Relaxed structures: Pbam PbZrO3(100) on P-4m2 HgCdTe2(100) [zincblende (110)]

1 cell of PbZrO3(100) on 3 of HgCdTe2(100), with [001] along [011]; the film is strained by −2.2% and −4.2% in the plane and +3.1% along its normal. The learned potential PET-MAD placed the film on the substrate, for up to three pairs of terminations. DFT then relaxed up to 6 Å on each side of the interface, with the rest of the substrate held and the rest of the film rigid, and the same atoms of each slab alone.

The strained slab of Pbam PbZrO3(100) alone (84 O, 28 Pb and 28 Zr atoms), relaxed in r2SCAN+rVV10:
140
Lattice="4.6089 6.5552 0 -9.2178 6.5552 0 0 0 35.84" pbc="T T F"
O 2.772 7.516 6.817
O 0.492 4.198 6.899
Zr -0.604 2.5 7.495
Zr 1.626 5.884 7.471
Pb -1.995 6.6 7.51
Pb -7.971 5.821 7.571
O 0.606 1.375 8.511
O 0.199 6.694 8.56
O 2.828 5.262 8.784
O -3.434 5.593 8.816
O -1.6 3.278 8.938
O -3.743 10.646 8.869
O -6.446 6.259 9.106
O -2.144 8.096 9.088
O -6.353 9.183 10.136
Pb -4.137 7.382 10.15
Zr -2.858 4.251 10.257
Zr -0.587 7.58 10.345
O 0.29 9.405 10.255
Zr -5.201 10.836 10.309
Pb -1.908 10.752 10.29
Zr -7.484 7.532 10.403
Pb 0.684 4.223 10.56
Pb 2.986 7.467 10.704
O -4.362 12.7 10.684
O -1.35 5.655 10.76
O 0.427 2.147 11.59
O 2.587 5.036 11.687
O -3.955 5.425 11.73
O -3.967 10.119 11.817
O 0.691 7.12 11.949
O -1.87 8.124 11.922
O -2.11 3.295 12.009
O -6.535 6.72 12.003
Pb -1.763 5.876 13.037
O 0.259 4.489 13.067
O 3.17 7.34 13.186
Pb 0.632 9.116 13.245
Zr -5.214 5.924 13.302
Zr -2.91 9.204 13.303
Zr -0.607 2.646 13.414
Zr 1.7 5.926 13.411
O -1.439 10.62 13.537
Pb -6.4 9.234 13.611
O -4.342 7.762 13.674
Pb -4.032 12.452 13.651
O 0.793 1.974 14.724
O 2.804 4.825 14.717
O -1.862 3.302 14.875
O -6.558 6.44 14.882
O 0.676 6.896 14.879
O -3.844 10.313 14.873
O -3.987 5.37 15.024
O -1.982 8.222 15.022
Pb -4.011 7.516 16.132
O -6.062 8.992 16.075
Pb -1.769 10.854 16.098
O -4.358 12.69 16.207
Zr -2.889 4.276 16.336
Zr -0.583 7.555 16.335
Zr -7.499 7.551 16.444
Zr -5.194 10.831 16.445
Pb 0.598 4.241 16.645
O 0.253 9.413 16.567
O -1.45 5.714 16.709
Pb 2.842 7.581 16.678
O 0.616 2.091 17.754
O 2.627 4.95 17.756
O -1.953 3.159 17.901
O -6.475 6.582 17.912
O 0.763 7.037 17.911
O -3.936 10.18 17.907
O -3.816 5.255 18.055
O -1.806 8.109 18.06
O 0.268 4.482 19.103
Pb 0.577 9.175 19.128
Pb -1.787 5.961 19.167
O 3.17 7.34 19.251
Zr -5.214 5.924 19.366
Zr -2.91 9.204 19.368
Zr -0.607 2.646 19.479
Zr 1.7 5.926 19.476
O -1.439 10.62 19.601
O -4.342 7.762 19.739
Pb -6.4 9.234 19.676
Pb -4.032 12.452 19.716
O 0.793 1.974 20.789
O 2.804 4.825 20.782
O -1.862 3.302 20.94
O -6.558 6.44 20.947
O 0.676 6.896 20.943
O -3.844 10.313 20.938
O -3.987 5.37 21.089
O -1.982 8.222 21.087
O -6.062 8.992 22.14
Pb -4.011 7.516 22.196
Pb -1.769 10.854 22.163
O -4.358 12.69 22.272
Zr -2.889 4.276 22.401
Zr -0.583 7.555 22.4
Zr -7.499 7.551 22.509
Zr -5.194 10.831 22.51
O 0.253 9.413 22.632
Pb 0.598 4.241 22.71
Pb 2.842 7.581 22.743
O -1.45 5.714 22.774
O -1.855 3.106 23.868
O -6.435 6.491 23.869
O 0.86 6.975 23.874
O -3.844 10.165 23.863
O 0.737 2.064 23.95
O 2.696 4.857 23.951
O -3.8 5.082 24.174
O -1.642 8.142 24.176
O 0.172 4.557 25.026
Pb 0.453 9.27 25.107
Pb -1.848 5.993 25.224
Zr -2.952 9.205 25.446
Zr -0.604 2.661 25.521
Zr 1.688 5.931 25.517
Zr -5.236 5.961 25.453
O 3.102 7.396 25.5
O -4.125 7.605 25.544
O -1.404 10.589 25.534
Pb -3.991 12.42 25.542
Pb -6.372 9.229 25.797
O -6.742 6.387 26.794
O -3.866 10.479 26.784
O 0.87 2.366 26.902
O 2.464 4.643 26.9
O -1.617 3.585 27.11
O 0.493 6.589 27.108
O -4.175 5.168 27.209
O -1.851 8.474 27.206
Pb -2.039 11.03 28.013
Pb 0.793 4.12 28.249
Zr -2.923 4.323 28.356
Zr -0.638 7.573 28.355
O 0.53 9.225 28.938
O -1.709 5.901 29.022

The interface (15 Cd, 15 Hg, 84 O, 28 Pb, 30 Te and 28 Zr atoms), relaxed in r2SCAN+rVV10:
200
Lattice="4.6089 6.5552 0 -9.2178 6.5552 0 0 0 60.48" pbc="T T F"
Te -2.307 4.779 7.852
Te 2.302 4.779 7.852
Te -2.307 11.334 7.852
Hg -4.61 6.106 8.651
Hg -0.001 6.106 8.651
Hg -4.61 12.661 8.651
Cd -2.302 3.359 10.292
Cd 2.307 3.359 10.292
Cd -2.302 9.914 10.292
Te 0.002 1.704 10.394
Te -4.607 8.259 10.394
Te 0.002 8.259 10.394
Hg 0 0 12.674
Te -2.304 4.909 12.674
Te 2.304 4.909 12.674
Hg -4.609 6.555 12.674
Hg 0 6.555 12.674
Te -2.304 11.464 12.674
Te 0 1.646 14.979
Cd -2.304 3.278 14.979
Cd 2.304 3.278 14.979
Te -4.609 8.201 14.979
Te 0 8.201 14.979
Cd -2.304 9.833 14.979
Hg 0 0 17.283
Te -2.304 4.909 17.283
Te 2.304 4.909 17.283
Hg -4.609 6.555 17.283
Hg 0 6.555 17.283
Te -2.304 11.464 17.283
Te 0 1.646 19.588
Cd -2.304 3.278 19.588
Cd 2.304 3.278 19.588
Te -4.609 8.201 19.588
Te 0 8.201 19.588
Cd -2.304 9.833 19.588
Hg 0 0 21.892
Te -2.304 4.909 21.892
Te 2.304 4.909 21.892
Hg -4.609 6.555 21.892
Hg 0 6.555 21.892
Te -2.304 11.464 21.892
Te 0 1.646 24.197
Cd -2.304 3.278 24.197
Cd 2.304 3.278 24.197
Te -4.609 8.201 24.197
Te 0 8.201 24.197
Cd -2.304 9.833 24.197
Hg -4.727 6.229 26.23
Te 2.511 4.979 26.442
Hg 0.144 6.459 26.369
Te -2.24 4.926 26.465
Te -2.486 11.383 26.592
Hg -0.02 0.491 26.807
Cd -2.138 9.111 28.274
Cd -6.993 9.492 28.278
Te -4.672 7.914 28.517
Te 0.326 7.885 28.814
Cd -2.418 3.53 28.906
Te -0.103 1.825 29.243
O -3.522 4.863 30.371
O -2.08 8.812 30.681
Zr -2.818 6.814 31.034
Zr -0.443 10.101 31.104
Pb -4.173 10.345 31.216
Pb -6.57 7.113 31.343
O -6.137 4.808 32.039
O -4.267 7.321 32.134
O -6.041 9.383 32.205
O -4.072 12.375 32.326
O -1.616 6.331 32.44
O 0.346 9.225 32.584
O -1.51 1.23 32.701
O 0.563 4.178 32.667
Pb 2.793 5.466 33.237
O -3.658 9.92 33.488
Pb 0.434 2.131 33.602
O -6.478 7.008 33.718
Zr -0.553 5.265 33.847
Zr 1.748 8.547 33.922
Zr -5.221 8.631 33.96
Zr -2.963 11.839 33.966
O -2.039 3.86 34.218
Pb -4.12 5.351 34.188
O 0.959 6.638 34.243
Pb -1.731 8.536 34.299
O -6.141 4.429 35.18
O -3.98 7.548 35.191
O -6.166 9.574 35.431
O -4.193 12.391 35.431
O -1.477 6.311 35.533
O -1.538 1.526 35.584
O 0.315 4.16 35.567
O 0.446 9.023 35.564
O -3.879 5.158 36.593
Pb -1.688 3.624 36.672
Pb 0.524 6.922 36.722
O -2.037 8.759 36.781
Zr 1.739 3.621 36.897
Zr 4.043 6.896 36.899
Zr -2.869 6.898 37.009
Zr -0.566 10.174 37.006
O 2.573 5.48 37.132
Pb -6.293 6.866 37.206
Pb -4.052 10.203 37.246
O 0.867 1.783 37.269
O -6.279 4.719 38.312
O -4.268 7.57 38.319
O -1.613 6.242 38.47
O 0.458 9.204 38.474
O -6.135 9.66 38.478
O -4.24 12.342 38.468
O -1.494 1.322 38.618
O 0.512 4.175 38.619
Pb 0.536 2.029 39.727
Pb 2.903 5.246 39.693
O -6.63 7.107 39.671
O -3.726 9.965 39.803
Zr -0.586 5.268 39.932
Zr 1.716 8.544 39.93
Zr -5.194 8.549 40.039
Zr -2.89 11.823 40.04
Pb -4.073 5.303 40.241
O 0.881 6.687 40.162
O -2.025 3.831 40.305
Pb -1.708 8.518 40.273
O -4.091 7.454 41.349
O -6.102 4.594 41.351
O -1.522 6.385 41.496
O 0.371 9.062 41.507
O -6.218 9.518 41.507
O -4.148 12.475 41.503
O 0.341 4.289 41.65
O -1.669 1.435 41.655
O -3.743 5.063 42.699
Pb 0.557 6.924 42.723
Pb -1.688 3.584 42.762
O -2.037 8.759 42.846
Zr 1.739 3.621 42.962
Zr 4.043 6.896 42.963
Zr -2.869 6.898 43.074
Zr -0.566 10.174 43.071
O 2.573 5.48 43.197
O 0.867 1.783 43.334
Pb -6.293 6.866 43.271
Pb -4.052 10.203 43.311
O -6.279 4.719 44.377
O -4.268 7.57 44.384
O -1.613 6.242 44.535
O 0.458 9.204 44.539
O -6.135 9.66 44.543
O -4.24 12.342 44.533
O -1.494 1.322 44.682
O 0.512 4.175 44.684
O -6.63 7.107 45.736
Pb 0.536 2.029 45.792
Pb 2.903 5.246 45.758
O -3.726 9.965 45.867
Zr -0.586 5.268 45.997
Zr 1.716 8.544 45.995
Zr -5.194 8.549 46.104
Zr -2.89 11.823 46.105
O 0.881 6.687 46.227
Pb -4.073 5.303 46.305
Pb -1.708 8.518 46.338
O -2.025 3.831 46.369
O -6.099 4.653 47.408
O -4.144 7.424 47.396
O -1.557 6.39 47.5
O 0.336 9.085 47.5
O -6.23 9.557 47.568
O -4.19 12.491 47.55
O -1.728 1.419 47.776
O 0.352 4.356 47.764
O -3.739 5.052 48.704
Pb 0.515 6.954 48.707
Pb -1.698 3.605 48.779
O -2.025 8.743 48.845
Zr 1.81 3.634 49.035
Zr 4.063 6.833 49.032
Zr -2.938 6.917 49.132
Zr -0.61 10.216 49.131
O 2.478 5.557 49.364
O 0.69 1.916 49.462
Pb -6.251 6.796 49.498
Pb -3.956 10.099 49.712
O -6.344 4.713 50.33
O -4.321 7.64 50.309
O -1.654 6.133 50.532
O 0.568 9.257 50.517
O -6.225 9.764 50.688
O -4.347 12.414 50.669
O -1.525 1.311 51.015
O 0.502 4.213 51.001
Pb 0.628 1.976 51.71
Pb 3.015 5.194 51.754
Zr -0.722 5.346 51.985
Zr 1.604 8.649 51.986
O 0.545 6.922 52.56
O -1.885 3.733 52.653

The strained slab of Pbam PbZrO3(100) alone (84 O, 28 Pb and 28 Zr atoms), relaxed in r2SCAN+rVV10:
140
Lattice="4.6089 6.5552 0 -9.2178 6.5552 0 0 0 35.84" pbc="T T F"
O -3.807 5.072 6.777
O -1.674 8.469 6.848
Zr -2.765 6.763 7.435
Zr -0.379 10.026 7.413
Pb -6.582 6.768 7.706
Pb -4.126 10.188 7.655
O -6.212 4.602 8.387
O -4.219 7.57 8.397
O -3.974 12.298 8.647
O -6.016 9.59 8.733
O -1.722 6.187 8.934
O 0.46 9.253 8.935
O -1.405 1.344 9.072
O 0.644 4.157 9.171
Pb 2.703 5.151 9.729
Pb 0.458 2.03 10.017
O -6.403 6.905 9.963
O -3.634 9.88 9.971
Zr -0.572 5.218 10.315
Zr 1.799 8.475 10.283
Zr -5.198 8.552 10.339
Zr -2.959 11.769 10.388
Pb -4.071 5.26 10.595
O 0.916 6.636 10.61
O -2.047 3.826 10.714
Pb -1.668 8.494 10.709
O -6.111 4.42 11.588
O -3.969 7.498 11.597
O -6.17 9.531 11.794
O -1.453 6.31 11.948
O -4.105 12.39 11.869
O -1.523 1.467 11.987
O 0.327 4.17 12.026
O 0.458 9.005 11.957
O -3.84 5.112 12.995
Pb -1.688 3.556 13.102
Pb 0.56 6.901 13.118
O -2.013 8.723 13.192
Zr 1.763 3.584 13.308
Zr 4.068 6.859 13.31
Zr -2.845 6.862 13.421
Zr -0.542 10.137 13.418
O 2.597 5.443 13.543
Pb -6.269 6.829 13.617
O 0.891 1.746 13.681
Pb -4.028 10.166 13.658
O -6.255 4.683 14.724
O -4.244 7.534 14.73
O -1.589 6.206 14.882
O 0.482 9.167 14.885
O -6.111 9.623 14.889
O -4.216 12.305 14.88
O -1.469 1.286 15.029
O 0.536 4.138 15.031
Pb 0.56 1.992 16.138
Pb 2.927 5.209 16.105
O -6.606 7.071 16.082
O -3.702 9.928 16.214
Zr -0.562 5.232 16.343
Zr 1.74 8.508 16.341
Zr -5.17 8.513 16.45
Zr -2.866 11.787 16.452
O 0.905 6.651 16.573
O -2.001 3.794 16.716
Pb -4.049 5.267 16.652
Pb -1.684 8.482 16.685
O -6.078 4.558 17.763
O -4.067 7.417 17.76
O -1.498 6.349 17.908
O 0.395 9.026 17.918
O -6.194 9.481 17.919
O -4.124 12.439 17.914
O -1.645 1.399 18.067
O 0.365 4.253 18.061
O -3.718 5.026 19.11
Pb 0.581 6.888 19.135
Pb -1.664 3.547 19.173
O -2.013 8.723 19.257
Zr 1.763 3.584 19.373
Zr 4.068 6.859 19.375
Zr -2.845 6.862 19.485
Zr -0.542 10.137 19.483
O 2.597 5.443 19.608
O 0.891 1.746 19.745
Pb -6.269 6.829 19.682
Pb -4.028 10.166 19.722
O -6.255 4.683 20.788
O -4.244 7.534 20.795
O -1.589 6.206 20.947
O -4.216 12.305 20.945
O 0.482 9.167 20.95
O -6.111 9.623 20.954
O -1.469 1.286 21.094
O 0.536 4.138 21.095
O -6.606 7.071 22.147
Pb 0.56 1.992 22.203
Pb 2.927 5.209 22.169
O -3.702 9.928 22.279
Zr -0.562 5.232 22.408
Zr 1.74 8.508 22.406
Zr -5.17 8.513 22.515
Zr -2.866 11.787 22.517
O 0.905 6.651 22.638
Pb -4.049 5.267 22.717
Pb -1.684 8.482 22.75
O -2.001 3.794 22.781
O -6.075 4.616 23.82
O -4.12 7.387 23.807
O -1.533 6.353 23.911
O 0.361 9.048 23.912
O -6.206 9.521 23.98
O -4.166 12.454 23.962
O -1.704 1.382 24.188
O 0.376 4.319 24.175
O -3.715 5.016 25.115
Pb 0.539 6.917 25.118
Pb -1.674 3.568 25.191
O -2.001 8.707 25.256
Zr 1.835 3.597 25.446
Zr 4.087 6.797 25.443
Zr -2.914 6.881 25.544
Zr -0.586 10.18 25.542
O 2.503 5.521 25.776
O 0.715 1.88 25.873
Pb -6.227 6.76 25.909
Pb -3.931 10.063 26.123
O -6.32 4.676 26.742
O -4.297 7.604 26.72
O -1.63 6.096 26.944
O 0.592 9.22 26.928
O -6.201 9.728 27.099
O -4.323 12.378 27.08
O -1.501 1.274 27.426
O 0.526 4.177 27.413
Pb 0.652 1.939 28.122
Pb 3.039 5.158 28.166
Zr -0.698 5.31 28.396
Zr 1.629 8.613 28.398
O 0.569 6.885 28.972
O -1.861 3.696 29.064

The interface (15 Cd, 15 Hg, 84 O, 28 Pb, 30 Te and 28 Zr atoms), relaxed in r2SCAN+rVV10:
200
Lattice="4.6089 6.5552 0 -9.2178 6.5552 0 0 0 60.48" pbc="T T F"
Te 0.003 1.511 7.79
Te -4.606 8.066 7.79
Te 0.003 8.066 7.79
Cd -2.301 2.846 8.61
Cd -6.91 9.401 8.61
Cd -2.301 9.401 8.61
Hg 0.003 0.12 10.213
Hg -4.606 6.675 10.213
Hg 0.003 6.675 10.213
Te -6.912 4.975 10.381
Te -2.304 4.975 10.381
Te 2.305 4.975 10.381
Te 0 1.646 12.635
Cd -2.304 3.278 12.635
Cd 2.304 3.278 12.635
Te -4.609 8.201 12.635
Te 0 8.201 12.635
Cd -2.304 9.833 12.635
Hg 0 0 14.94
Te -2.304 4.909 14.94
Te 2.304 4.909 14.94
Hg -4.609 6.555 14.94
Hg 0 6.555 14.94
Te -2.304 11.464 14.94
Te 0 1.646 17.244
Cd -2.304 3.278 17.244
Cd 2.304 3.278 17.244
Te -4.609 8.201 17.244
Te 0 8.201 17.244
Cd -2.304 9.833 17.244
Hg 0 0 19.548
Te -2.304 4.909 19.548
Te 2.304 4.909 19.548
Hg -4.609 6.555 19.548
Hg 0 6.555 19.548
Te -2.304 11.464 19.548
Te 0 1.646 21.853
Cd -2.304 3.278 21.853
Cd 2.304 3.278 21.853
Te -4.609 8.201 21.853
Te 0 8.201 21.853
Cd -2.304 9.833 21.853
Hg 0 0 24.157
Te -2.304 4.909 24.157
Te 2.304 4.909 24.157
Hg -4.609 6.555 24.157
Hg 0 6.555 24.157
Te -2.304 11.464 24.157
Cd -2.281 9.671 26.32
Te -0.029 1.817 26.366
Te -4.709 8.316 26.372
Te 0.062 8.178 26.461
Cd -2.357 3.452 26.638
Cd 2.248 3.508 26.654
Hg -4.538 6.204 28.12
Hg -4.522 12.78 28.086
Hg 0.019 6.047 28.311
Te -2.217 11.3 28.561
Te -2.355 4.855 29.088
Te 2.387 4.907 29.091
O -7.425 7.386 30.661
O -4.608 10.272 30.755
Pb -0.514 2.309 30.93
Zr -5.892 8.716 31.272
Zr -3.53 11.991 31.273
Pb -2.065 8.52 31.537
O -4.671 7.581 32.168
O -0.289 3.937 32.323
O -2.122 11.263 32.279
O -1.998 1.681 32.382
O -4.678 12.701 32.658
O -2.039 6.596 32.75
O -0.241 9.134 32.816
O -6.805 9.488 32.776
Pb -2.527 3.696 33.477
O -2.853 9.028 33.7
Zr 0.934 3.849 33.936
O 1.793 5.681 33.972
Zr -3.611 7.059 34.016
Zr 3.242 7.086 33.951
O -4.537 5.304 34.142
Pb -0.263 7.17 34.127
Zr -1.3 10.412 34.09
Pb -7.035 7.088 34.245
O 0.2 1.911 34.381
Pb -4.763 10.337 34.377
O -5.029 8.017 35.257
O -2.629 11.445 35.305
O -2.419 1.795 35.358
O -0.478 4.444 35.424
O -2.401 6.67 35.648
O 2.134 3.409 35.686
O 4.029 6.165 35.705
O -0.522 9.387 35.695
Pb -0.217 2.224 36.636
O -7.359 7.304 36.669
Pb 2.18 5.398 36.942
O -4.509 10.194 36.857
Zr -1.371 5.502 36.975
Zr 0.933 8.777 36.973
Zr -5.979 8.779 37.083
Zr -3.677 12.055 37.085
O 0.099 6.918 37.208
O -2.804 4.06 37.345
Pb -4.861 5.532 37.282
Pb -2.494 8.75 37.322
O -4.875 7.678 38.388
O -2.277 11.383 38.395
O 4.285 6.155 38.547
O -2.305 6.611 38.544
O 2.214 3.194 38.55
O -0.41 9.293 38.554
O -0.443 4.52 38.694
O 2.161 8.223 38.695
O -4.524 5.29 39.747
Pb -2.473 3.814 39.803
Pb -0.23 7.152 39.77
O -2.819 8.988 39.879
Zr 0.956 3.853 40.006
Zr 3.258 7.13 40.008
Zr -3.655 7.129 40.117
Zr -1.351 10.404 40.115
O 1.792 5.711 40.238
Pb -7.081 7.094 40.317
Pb -4.837 10.435 40.35
O 0.088 2.012 40.381
O -5.052 7.804 41.428
O -2.454 11.499 41.425
O 2.302 3.335 41.583
O 4.194 6.012 41.572
O -2.397 6.478 41.579
O -0.327 9.435 41.583
O -0.267 4.407 41.732
O 2.331 8.109 41.726
Pb -0.249 2.259 42.838
Pb 2.115 5.474 42.8
O -7.412 7.335 42.775
O -4.509 10.194 42.922
Zr -1.371 5.502 43.04
Zr 0.933 8.777 43.038
Zr -5.979 8.779 43.147
Zr -3.677 12.055 43.15
Pb -4.861 5.532 43.347
O 0.099 6.918 43.273
O -2.804 4.06 43.41
Pb -2.494 8.75 43.387
O -4.875 7.678 44.453
O -2.277 11.383 44.46
O 2.214 3.194 44.615
O 4.285 6.155 44.611
O -2.305 6.611 44.609
O -0.41 9.293 44.619
O -0.443 4.52 44.759
O 2.161 8.223 44.76
O -4.524 5.29 45.812
Pb -0.23 7.152 45.834
Pb -2.473 3.814 45.868
O -2.819 8.988 45.944
Zr 0.956 3.853 46.071
Zr 3.258 7.13 46.073
Zr -3.655 7.129 46.181
Zr -1.351 10.404 46.18
O 1.792 5.711 46.303
O 0.088 2.012 46.446
Pb -7.081 7.094 46.382
Pb -4.837 10.435 46.415
O -2.305 6.463 47.535
O -0.288 9.344 47.54
O -6.819 9.828 47.545
O -4.925 12.515 47.539
O -4.983 7.71 47.622
O -2.333 11.472 47.622
O -0.103 4.441 47.848
O 2.348 7.935 47.845
O -7.507 7.41 48.697
Pb 1.992 5.568 48.779
Pb -0.31 2.291 48.895
Zr -1.413 5.503 49.118
Zr 0.912 8.814 49.125
O -2.587 3.903 49.216
O 0.135 6.887 49.206
Pb -2.453 8.718 49.213
Zr -5.991 8.785 49.188
O -4.577 10.249 49.171
Zr -3.674 12.07 49.193
Pb -4.834 5.527 49.468
O -2.327 6.777 50.456
O -0.594 9.24 50.466
O -6.809 5.219 50.574
O -5.215 7.497 50.572
O 2.031 2.888 50.78
O -4.688 12.994 50.781
O -0.312 4.772 50.877
O 1.972 8.021 50.88
Pb -0.501 7.329 51.684
Pb -6.886 6.974 51.921
Zr 0.901 3.872 52.026
Zr 3.224 7.177 52.028
O 2.069 5.522 52.61
O -0.171 2.199 52.694
